Relaxed structures: F-43m ZnSe(110) on Amm2 KNbO3(010)

1 cell of ZnSe(110) on 1 of KNbO3(010), with [1-10] along [100]; the film is strained by +1.0% and −0.7% in the plane and −0.2% along its normal. The learned potential PET-MAD placed the film on the substrate, for up to three pairs of terminations. DFT then relaxed up to 6 Å on each side of the interface, with the rest of the substrate held and the rest of the film rigid, and the same atoms of each slab alone.

The interface (7 K, 7 Nb, 21 O, 10 Se and 10 Zn atoms), relaxed in r2SCAN+rVV10:
55
Lattice="3.9654 0 0 0 5.7014 0 0 0 53.76" pbc="T T F"
O 1.984 1.568 7.146
K 0.002 0.03 8.111
O 0 3.104 8.402
Nb 1.982 2.7 8.5
O 1.983 4.515 9.73
O 1.982 1.567 9.934
Nb 1.997 5.601 11.248
O 3.964 0.091 11.271
K 0.003 2.858 11.296
O 1.983 1.504 12.689
O 1.983 4.355 12.663
Nb 1.983 2.756 14.097
O 0 2.938 14.097
K 0 5.684 14.097
O 1.983 1.504 15.505
O 1.983 4.355 15.53
O 0 0.087 16.938
K 0 2.833 16.938
Nb 1.983 5.606 16.938
O 1.983 4.355 18.346
O 1.983 1.504 18.372
Nb 1.983 2.756 19.78
O 0 2.938 19.78
K 0 5.684 19.78
O 1.978 1.494 21.171
O 1.979 4.324 21.274
O 3.955 0.102 22.594
K 0.015 2.859 22.565
Nb 2.039 5.633 22.638
O 1.977 1.583 23.957
O 1.969 4.58 24.189
Nb 2.011 2.81 25.316
O 3.956 3.093 25.295
K 0.011 0.151 25.86
O 1.961 1.821 26.83
Se 3.899 4.114 28.479
Zn 1.917 2.724 28.688
Se 1.918 1.175 30.529
Zn 3.9 5.442 30.498
Zn 1.92 2.62 32.51
Se 3.903 4.045 32.51
Se 1.92 1.196 34.496
Zn 3.903 5.468 34.496
Zn 1.92 2.617 36.488
Se 3.903 4.047 36.488
Se 1.92 1.196 38.479
Zn 3.903 5.468 38.479
Zn 1.92 2.617 40.471
Se 3.903 4.047 40.471
Zn 3.905 5.478 42.434
Se 1.921 1.214 42.478
Se 3.903 4.044 44.429
Zn 1.922 2.607 44.528
Zn 3.9 0.18 45.955
Se 1.919 1.319 46.589

The strained slab of F-43m ZnSe(110) alone (10 Se and 10 Zn atoms), relaxed in r2SCAN+rVV10:
20
Lattice="3.9654 0 0 0 5.7014 0 0 0 32" pbc="T T F"
Se 3.902 4.189 6.894
Zn 1.919 3.056 7.531
Zn 3.907 5.48 8.954
Se 1.923 1.215 9.056
Zn 1.925 2.651 11.05
Se 3.906 4.087 11.005
Se 1.923 1.215 13.013
Zn 3.906 5.487 13.013
Zn 1.923 2.636 15.005
Se 3.906 4.066 15.005
Se 1.923 1.215 16.996
Zn 3.906 5.487 16.996
Zn 1.923 2.636 18.988
Se 3.906 4.066 18.988
Se 1.924 1.233 20.995
Zn 3.908 5.497 20.951
Se 3.906 4.063 22.946
Zn 1.925 2.626 23.044
Zn 3.903 0.199 24.472
Se 1.922 1.338 25.106
